Relaxed crystal structures

In2Ge (P63/mmc), relaxed in r2SCAN:
{"group": "P6_3/mmc", "cell": {"a": 4.075, "c": 10.558}, "sites": [["In", "4f", "1/3", "2/3", 0.0986], ["Ge", "2b", 0, 0, 0.25]]}

In2Ge (P-4m2), relaxed in r2SCAN:
{"group": "P-4m2", "cell": {"a": 4.04, "c": 116.774}, "sites": [["Ge", "1a", 0, 0, 0], ["Ge", "2g", 0, 0.5, 0.0121], ["Ge", "2f", 0.5, 0.5, 0.0242], ["Ge", "2g", 0.5, 0, 0.0363], ["Ge", "2e", 0, 0, 0.0484], ["Ge", "2g", 0, 0.5, 0.0605], ["Ge", "2f", 0.5, 0.5, 0.0726], ["Ge", "2g", 0.5, 0, 0.0847], ["Ge", "2e", 0, 0, 0.0968], ["Ge", "2g", 0, 0.5, 0.1089], ["Ge", "2f", 0.5, 0.5, 0.121], ["Ge", "2g", 0.5, 0, 0.1332], ["Ge", "2e", 0, 0, 0.1453], ["In", "2g", 0, 0.5, 0.1604], ["In", "2g", 0.5, 0, 0.1727], ["In", "2g", 0, 0.5, 0.187], ["In", "2g", 0.5, 0, 0.2001], ["In", "2g", 0, 0.5, 0.2146], ["In", "2g", 0.5, 0, 0.2283], ["In", "2g", 0, 0.5, 0.2427], ["In", "2g", 0.5, 0, 0.2564], ["In", "2g", 0, 0.5, 0.2704], ["In", "2g", 0.5, 0, 0.2841], ["In", "2g", 0, 0.5, 0.298], ["In", "2g", 0.5, 0, 0.3119], ["In", "2g", 0, 0.5, 0.3259], ["In", "2g", 0.5, 0, 0.3398], ["In", "2g", 0, 0.5, 0.3538], ["In", "2g", 0.5, 0, 0.3677], ["In", "2g", 0, 0.5, 0.3817], ["In", "2g", 0.5, 0, 0.3955], ["In", "2g", 0, 0.5, 0.4095], ["In", "2g", 0.5, 0, 0.4234], ["In", "2g", 0, 0.5, 0.4373], ["In", "2g", 0.5, 0, 0.4512], ["In", "2g", 0, 0.5, 0.4651], ["In", "2g", 0.5, 0, 0.4791], ["In", "2g", 0, 0.5, 0.493]]}

In2Ge (I-4m2), relaxed in r2SCAN:
{"group": "I-4m2", "cell": {"a": 4.009, "c": 235.95}, "sites": [["Ge", "2a", 0, 0, 0], ["Ge", "4f", 0, 0.5, 0.006], ["Ge", "4e", 0.5, 0.5, 0.012], ["Ge", "4f", 0.5, 0, 0.0181], ["Ge", "4e", 0, 0, 0.0241], ["Ge", "4f", 0, 0.5, 0.0301], ["Ge", "4e", 0.5, 0.5, 0.0361], ["Ge", "4f", 0.5, 0, 0.0421], ["Ge", "4e", 0, 0, 0.0482], ["Ge", "4f", 0, 0.5, 0.0542], ["Ge", "4e", 0.5, 0.5, 0.0602], ["Ge", "4f", 0.5, 0, 0.0664], ["Ge", "4e", 0, 0, 0.073], ["In", "4e", 0.5, 0.5, 0.0783], ["In", "4e", 0, 0, 0.0858], ["In", "4e", 0.5, 0.5, 0.0927], ["In", "4e", 0, 0, 0.1002], ["In", "4e", 0.5, 0.5, 0.1071], ["In", "4e", 0, 0, 0.1141], ["In", "4e", 0.5, 0.5, 0.1209], ["In", "4e", 0, 0, 0.1278], ["In", "4e", 0.5, 0.5, 0.1348], ["In", "4e", 0, 0, 0.1418], ["In", "4e", 0.5, 0.5, 0.1488], ["In", "4e", 0, 0, 0.1558], ["In", "4e", 0.5, 0.5, 0.1628], ["In", "4e", 0, 0, 0.1697], ["In", "4e", 0.5, 0.5, 0.1767], ["In", "4e", 0, 0, 0.1837], ["In", "4e", 0.5, 0.5, 0.1907], ["In", "4e", 0, 0, 0.1976], ["In", "4e", 0.5, 0.5, 0.2046], ["In", "4e", 0, 0, 0.2116], ["In", "4e", 0.5, 0.5, 0.2186], ["In", "4e", 0, 0, 0.2256], ["In", "4e", 0.5, 0.5, 0.2326], ["In", "4e", 0, 0, 0.2396], ["In", "4e", 0.5, 0.5, 0.2465]]}

In2Ge (P-3), relaxed in r2SCAN:
{"group": "P-3", "cell": {"a": 7.046, "c": 42.65}, "sites": [["Ge", "2c", 0, 0, 0.029], ["Ge", "2d", "1/3", "2/3", 0.0294], ["Ge", "2d", "2/3", "1/3", 0.0285], ["Ge", "6g", 0.3346, 0.0018, 0.0477], ["Ge", "6g", 0.3337, 0.0001, 0.1057], ["Ge", "6g", 0.6675, -0.0006, 0.1255], ["In", "2d", "2/3", "1/3", 0.1796], ["In", "6g", 0.2507, 0.3814, 0.1873], ["In", "2c", 0, 0, 0.2318], ["In", "6g", 0.4704, 0.0306, 0.2439], ["In", "2d", "1/3", "2/3", 0.2946], ["In", "6g", 0.8914, 0.6988, 0.2995], ["In", "2d", "2/3", "1/3", 0.3513], ["In", "6g", 0.1375, 0.3493, 0.3571], ["In", "2c", 0, 0, 0.4127], ["In", "6g", 0.5435, 0.0162, 0.4135], ["In", "2d", "1/3", "2/3", 0.4687], ["In", "6g", 0.7986, 0.6658, 0.4716]]}

In2Ge (P21/m), relaxed in r2SCAN:
{"group": "P2_1/m", "cell": {"a": 7.033, "b": 4.012, "c": 64.901, "beta": 86.73}, "sites": [["Ge", "2e", 0.2397, 0.25, 0.019], ["Ge", "2e", 0.7402, 0.75, 0.019], ["Ge", "2e", 0.5656, 0.25, 0.0314], ["Ge", "2e", 0.0655, 0.75, 0.0316], ["Ge", "2e", 0.5455, 0.25, 0.0694], ["Ge", "2e", 0.0462, 0.75, 0.0697], ["Ge", "2e", 0.8705, 0.25, 0.082], ["Ge", "2e", 0.3724, 0.75, 0.0821], ["Ge", "2e", 0.8487, 0.25, 0.1201], ["Ge", "2e", 0.3534, 0.75, 0.1201], ["Ge", "2e", 0.1761, 0.25, 0.1322], ["Ge", "2e", 0.6721, 0.75, 0.1349], ["In", "2e", 0.1602, 0.25, 0.1735], ["In", "2e", 0.6284, 0.25, 0.1689], ["In", "2e", 0.3686, 0.75, 0.2005], ["In", "2e", 0.8756, 0.75, 0.195], ["In", "2e", 0.0694, 0.25, 0.2283], ["In", "2e", 0.6296, 0.25, 0.2251], ["In", "2e", 0.35, 0.75, 0.2505], ["In", "2e", 0.7979, 0.75, 0.2592], ["In", "2e", 0.104, 0.25, 0.2799], ["In", "2e", 0.5432, 0.25, 0.288], ["In", "2e", 0.2938, 0.75, 0.3167], ["In", "2e", 0.8544, 0.75, 0.3092], ["In", "2e", 0.0487, 0.25, 0.3454], ["In", "2e", 0.6081, 0.25, 0.3375], ["In", "2e", 0.3678, 0.75, 0.3665], ["In", "2e", 0.8067, 0.75, 0.3744], ["In", "2e", 0.1288, 0.25, 0.3951], ["In", "2e", 0.5666, 0.25, 0.4035], ["In", "2e", 0.3236, 0.75, 0.4323], ["In", "2e", 0.8863, 0.75, 0.4237], ["In", "2e", 0.0803, 0.25, 0.4609], ["In", "2e", 0.6444, 0.25, 0.4526], ["In", "2e", 0.4032, 0.75, 0.4813], ["In", "2e", 0.8397, 0.75, 0.49]]}

In2Ge (P21/m), relaxed in r2SCAN:
{"group": "P2_1/m", "cell": {"a": 5.877, "b": 3.962, "c": 86.293, "beta": 86.22}, "sites": [["Ge", "2e", 0.1253, 0.25, 0], ["Ge", "2e", 0.3522, 0.25, 0.0231], ["Ge", "2e", 0.6029, 0.75, 0.0231], ["Ge", "2e", 0.0805, 0.25, 0.0463], ["Ge", "2e", 0.8298, 0.75, 0.0463], ["Ge", "2e", 0.3075, 0.25, 0.0694], ["Ge", "2e", 0.5581, 0.75, 0.0694], ["Ge", "2e", 0.0353, 0.25, 0.0925], ["Ge", "2e", 0.7854, 0.75, 0.0925], ["Ge", "2e", 0.2641, 0.25, 0.1155], ["Ge", "2e", 0.5109, 0.75, 0.1155], ["Ge", "2e", -0.0113, 0.25, 0.1382], ["Ge", "2e", 0.7426, 0.75, 0.1383], ["In", "2e", 0.1687, 0.25, 0.1659], ["In", "2e", 0.5658, 0.75, 0.1675], ["In", "2e", 0.754, 0.25, 0.1902], ["In", "2e", 0.1924, 0.75, 0.1937], ["In", "2e", 0.3745, 0.25, 0.2174], ["In", "2e", 0.8123, 0.75, 0.2197], ["In", "2e", -0.0253, 0.25, 0.2439], ["In", "2e", 0.4237, 0.75, 0.246], ["In", "2e", 0.5835, 0.25, 0.2709], ["In", "2e", 0.0365, 0.75, 0.2726], ["In", "2e", 0.19, 0.25, 0.2977], ["In", "2e", 0.6486, 0.75, 0.2994], ["In", "2e", 0.802, 0.25, 0.3246], ["In", "2e", 0.2626, 0.75, 0.3263], ["In", "2e", 0.4123, 0.25, 0.3517], ["In", "2e", 0.8726, 0.75, 0.353], ["In", "2e", 0.0202, 0.25, 0.3785], ["In", "2e", 0.4848, 0.75, 0.3801], ["In", "2e", 0.6313, 0.25, 0.4056], ["In", "2e", 0.095, 0.75, 0.4069], ["In", "2e", 0.2404, 0.25, 0.4323], ["In", "2e", 0.706, 0.75, 0.4337], ["In", "2e", 0.8518, 0.25, 0.4592], ["In", "2e", 0.3162, 0.75, 0.4605], ["In", "2e", 0.4628, 0.25, 0.4859], ["In", "2e", 0.9278, 0.75, 0.4873]]}

In2Ge (P-3m1), relaxed in r2SCAN:
{"group": "P-3m1", "cell": {"a": 3.936, "c": 129.17}, "sites": [["Ge", "2d", "1/3", "2/3", 0.0033], ["Ge", "2d", "1/3", "2/3", 0.0223], ["Ge", "2c", 0, 0, 0.0288], ["Ge", "2c", 0, 0, 0.0478], ["Ge", "2d", "2/3", "1/3", 0.0544], ["Ge", "2d", "2/3", "1/3", 0.0734], ["Ge", "2d", "1/3", "2/3", 0.08], ["Ge", "2d", "1/3", "2/3", 0.099], ["Ge", "2c", 0, 0, 0.1055], ["Ge", "2c", 0, 0, 0.1245], ["Ge", "2d", "2/3", "1/3", 0.1312], ["In", "2d", "2/3", "1/3", 0.1518], ["In", "2d", "1/3", "2/3", 0.1671], ["In", "2c", 0, 0, 0.1834], ["In", "2d", "2/3", "1/3", 0.1997], ["In", "2d", "1/3", "2/3", 0.2159], ["In", "2c", 0, 0, 0.2322], ["In", "2d", "2/3", "1/3", 0.2484], ["In", "2d", "1/3", "2/3", 0.2647], ["In", "2c", 0, 0, 0.2809], ["In", "2d", "2/3", "1/3", 0.2971], ["In", "2d", "1/3", "2/3", 0.3133], ["In", "2c", 0, 0, 0.3295], ["In", "2d", "2/3", "1/3", 0.3458], ["In", "2d", "1/3", "2/3", 0.362], ["In", "2c", 0, 0, 0.3783], ["In", "2d", "2/3", "1/3", 0.3945], ["In", "2d", "1/3", "2/3", 0.4107], ["In", "2c", 0, 0, 0.427], ["In", "2d", "2/3", "1/3", 0.4432], ["In", "2d", "1/3", "2/3", 0.4594], ["In", "2c", 0, 0, 0.4757], ["In", "2d", "2/3", "1/3", 0.4919]]}

In2Ge (P3m1), relaxed in r2SCAN:
{"group": "P3m1", "cell": {"a": 3.936, "c": 152.537}, "sites": [["Ge", "1a", 0, 0, 0], ["Ge", "1b", "1/3", "2/3", 0.0056], ["Ge", "1b", "1/3", "2/3", 0.0217], ["Ge", "1c", "2/3", "1/3", 0.0273], ["Ge", "1c", "2/3", "1/3", 0.0434], ["Ge", "1a", 0, 0, 0.049], ["Ge", "1a", 0, 0, 0.065], ["Ge", "1b", "1/3", "2/3", 0.0706], ["Ge", "1b", "1/3", "2/3", 0.0867], ["Ge", "1c", "2/3", "1/3", 0.0922], ["Ge", "1c", "2/3", "1/3", 0.1083], ["Ge", "1a", 0, 0, 0.1139], ["Ge", "1a", 0, 0, 0.13], ["Ge", "1b", "1/3", "2/3", 0.1355], ["Ge", "1b", "1/3", "2/3", 0.1516], ["Ge", "1c", "2/3", "1/3", 0.1571], ["Ge", "1c", "2/3", "1/3", 0.1733], ["Ge", "1b", "1/3", "2/3", 0.1789], ["Ge", "1b", "1/3", "2/3", 0.195], ["Ge", "1a", 0, 0, 0.2005], ["Ge", "1a", 0, 0, 0.2166], ["Ge", "1c", "2/3", "1/3", 0.2222], ["Ge", "1c", "2/3", "1/3", 0.2382], ["Ge", "1b", "1/3", "2/3", 0.2438], ["Ge", "1b", "1/3", "2/3", 0.2599], ["Ge", "1a", 0, 0, 0.2656], ["In", "1a", 0, 0, 0.283], ["In", "1b", "1/3", "2/3", 0.2959], ["In", "1c", "2/3", "1/3", 0.3097], ["In", "1a", 0, 0, 0.3235], ["In", "1b", "1/3", "2/3", 0.3372], ["In", "1c", "2/3", "1/3", 0.3511], ["In", "1a", 0, 0, 0.3648], ["In", "1b", "1/3", "2/3", 0.3786], ["In", "1c", "2/3", "1/3", 0.3923], ["In", "1a", 0, 0, 0.406], ["In", "1b", "1/3", "2/3", 0.4197], ["In", "1c", "2/3", "1/3", 0.4335], ["In", "1a", 0, 0, 0.4472], ["In", "1b", "1/3", "2/3", 0.461], ["In", "1c", "2/3", "1/3", 0.4747], ["In", "1a", 0, 0, 0.4885], ["In", "1b", "1/3", "2/3", 0.5022], ["In", "1c", "2/3", "1/3", 0.5159], ["In", "1a", 0, 0, 0.5297], ["In", "1b", "1/3", "2/3", 0.5434], ["In", "1c", "2/3", "1/3", 0.5572], ["In", "1a", 0, 0, 0.5709], ["In", "1b", "1/3", "2/3", 0.5847], ["In", "1c", "2/3", "1/3", 0.5984], ["In", "1a", 0, 0, 0.6121], ["In", "1b", "1/3", "2/3", 0.6259], ["In", "1c", "2/3", "1/3", 0.6396], ["In", "1a", 0, 0, 0.6534], ["In", "1b", "1/3", "2/3", 0.6671], ["In", "1c", "2/3", "1/3", 0.6809], ["In", "1a", 0, 0, 0.6946], ["In", "1b", "1/3", "2/3", 0.7083], ["In", "1c", "2/3", "1/3", 0.7221], ["In", "1a", 0, 0, 0.7358], ["In", "1b", "1/3", "2/3", 0.7496], ["In", "1c", "2/3", "1/3", 0.7633], ["In", "1a", 0, 0, 0.7771], ["In", "1b", "1/3", "2/3", 0.7908], ["In", "1c", "2/3", "1/3", 0.8046], ["In", "1a", 0, 0, 0.8183], ["In", "1b", "1/3", "2/3", 0.8321], ["In", "1c", "2/3", "1/3", 0.8458], ["In", "1a", 0, 0, 0.8596], ["In", "1b", "1/3", "2/3", 0.8732], ["In", "1c", "2/3", "1/3", 0.887], ["In", "1a", 0, 0, 0.9007], ["In", "1b", "1/3", "2/3", 0.9145], ["In", "1c", "2/3", "1/3", 0.9283], ["In", "1a", 0, 0, 0.942], ["In", "1b", "1/3", "2/3", 0.9558], ["In", "1c", "2/3", "1/3", 0.9696], ["In", "1a", 0, 0, 0.9826]]}

In2Ge (P21/m), relaxed in r2SCAN:
{"group": "P2_1/m", "cell": {"a": 6.441, "b": 3.871, "c": 6.934, "beta": 106.56}, "sites": [["Ge", "2e", 0.1117, 0.25, -0.0093], ["In", "2e", 0.4521, 0.25, 0.3167], ["In", "2e", 0.8345, 0.75, 0.3766]]}

In2Ge (P-3m1), relaxed in r2SCAN:
{"group": "P-3m1", "cell": {"a": 4.12, "c": 5.11}, "sites": [["Ge", "1a", 0, 0, 0], ["In", "2d", "1/3", "2/3", 0.2916]]}

In2Ge (P-3m1), relaxed in PBEsol:
{"group": "P-3m1", "cell": {"a": 3.901, "c": 128.942}, "sites": [["Ge", "2d", "1/3", "2/3", 0.0034], ["Ge", "2d", "1/3", "2/3", 0.0224], ["Ge", "2c", 0, 0, 0.0291], ["Ge", "2c", 0, 0, 0.0481], ["Ge", "2d", "2/3", "1/3", 0.0548], ["Ge", "2d", "2/3", "1/3", 0.0738], ["Ge", "2d", "1/3", "2/3", 0.0806], ["Ge", "2d", "1/3", "2/3", 0.0995], ["Ge", "2c", 0, 0, 0.1063], ["Ge", "2c", 0, 0, 0.1253], ["Ge", "2d", "2/3", "1/3", 0.1322], ["In", "2d", "2/3", "1/3", 0.1528], ["In", "2d", "1/3", "2/3", 0.1682], ["In", "2c", 0, 0, 0.1845], ["In", "2d", "2/3", "1/3", 0.2007], ["In", "2d", "1/3", "2/3", 0.2169], ["In", "2c", 0, 0, 0.2331], ["In", "2d", "2/3", "1/3", 0.2493], ["In", "2d", "1/3", "2/3", 0.2655], ["In", "2c", 0, 0, 0.2816], ["In", "2d", "2/3", "1/3", 0.2978], ["In", "2d", "1/3", "2/3", 0.314], ["In", "2c", 0, 0, 0.3301], ["In", "2d", "2/3", "1/3", 0.3463], ["In", "2d", "1/3", "2/3", 0.3625], ["In", "2c", 0, 0, 0.3787], ["In", "2d", "2/3", "1/3", 0.3949], ["In", "2d", "1/3", "2/3", 0.411], ["In", "2c", 0, 0, 0.4272], ["In", "2d", "2/3", "1/3", 0.4434], ["In", "2d", "1/3", "2/3", 0.4596], ["In", "2c", 0, 0, 0.4758], ["In", "2d", "2/3", "1/3", 0.4919]]}

In2Ge (P21/m), relaxed in PBEsol:
{"group": "P2_1/m", "cell": {"a": 5.599, "b": 4.002, "c": 87.632, "beta": 91.51}, "sites": [["Ge", "2e", 0.1256, 0.25, 0], ["Ge", "2e", 0.3838, 0.25, 0.023], ["Ge", "2e", 0.6351, 0.75, 0.023], ["Ge", "2e", 0.1446, 0.25, 0.0461], ["Ge", "2e", 0.8933, 0.75, 0.0461], ["Ge", "2e", 0.4027, 0.25, 0.0691], ["Ge", "2e", 0.6541, 0.75, 0.0691], ["Ge", "2e", 0.1633, 0.25, 0.0922], ["Ge", "2e", 0.9127, 0.75, 0.0922], ["Ge", "2e", 0.4222, 0.25, 0.1152], ["Ge", "2e", 0.6714, 0.75, 0.1151], ["Ge", "2e", 0.1848, 0.25, 0.1382], ["Ge", "2e", 0.9314, 0.75, 0.138], ["In", "2e", 0.3818, 0.25, 0.1663], ["In", "2e", 0.81, 0.75, 0.1672], ["In", "2e", 0.9788, 0.25, 0.1911], ["In", "2e", 0.4481, 0.75, 0.1929], ["In", "2e", 0.5947, 0.25, 0.2184], ["In", "2e", 1.0685, 0.75, 0.2188], ["In", "2e", 0.1775, 0.25, 0.245], ["In", "2e", 0.6632, 0.75, 0.2455], ["In", "2e", 0.5873, 0.25, 0.2725], ["In", "2e", 0.0842, 0.75, 0.2718], ["In", "2e", 0.1844, 0.25, 0.2989], ["In", "2e", 0.6861, 0.75, 0.2993], ["In", "2e", 0.7922, 0.25, 0.3261], ["In", "2e", 0.2886, 0.75, 0.3259], ["In", "2e", 0.4, 0.25, 0.3527], ["In", "2e", 0.8991, 0.75, 0.3529], ["In", "2e", 0.0103, 0.25, 0.3795], ["In", "2e", 0.5078, 0.75, 0.3794], ["In", "2e", 0.6215, 0.25, 0.4062], ["In", "2e", 0.1204, 0.75, 0.4062], ["In", "2e", 0.2302, 0.25, 0.4329], ["In", "2e", 0.7292, 0.75, 0.4329], ["In", "2e", 0.8375, 0.25, 0.4597], ["In", "2e", 0.337, 0.75, 0.4597], ["In", "2e", 0.446, 0.25, 0.4866], ["In", "2e", 0.946, 0.75, 0.4866]]}

In2Ge (P-1), relaxed in r2SCAN:
{"group": "P-1", "cell": {"a": 3.959, "b": 6.934, "c": 47.436, "alpha": 95.78, "beta": 92.47, "gamma": 72.89}, "sites": [["In", "2i", 0.0058, 0.6118, 0.2198], ["In", "2i", 0.0255, 0.9555, 0.6177], ["In", "2i", 0.026, 0.6086, 0.1555], ["In", "2i", 0.0986, 0.4626, 0.4686], ["In", "2i", 0.1205, 0.3543, 0.7148], ["In", "2i", 0.1532, 0.9823, 0.3154], ["In", "2i", 0.2002, 0.8923, 0.5511], ["In", "2i", 0.2707, 0.3945, 0.4049], ["In", "2i", 0.2655, 0.305, 0.6483], ["In", "2i", 0.321, 0.9488, 0.2478], ["In", "2i", 0.3036, 0.7542, 0.7874], ["In", "2i", 0.3955, 0.8238, 0.4838], ["In", "2i", 0.3739, 0.9211, 0.1817], ["In", "2i", 0.4058, 0.7183, 0.722], ["In", "2i", 0.4303, 0.3343, 0.3409], ["In", "2i", 0.4236, 0.2452, 0.5825], ["Ge", "2i", 0.0757, 0.2467, 0.8953], ["Ge", "2i", 0.0901, 0.315, 0.9957], ["Ge", "2i", 0.1882, 0.1645, 0.0413], ["Ge", "2i", 0.2156, 0.2089, 0.1435], ["Ge", "2i", 0.2556, 0.8777, 0.886], ["Ge", "2i", 0.3546, 0.724, 0.9313], ["Ge", "2i", 0.3678, 0.7951, 0.0318], ["Ge", "2i", 0.4655, 0.6451, 0.0773]]}
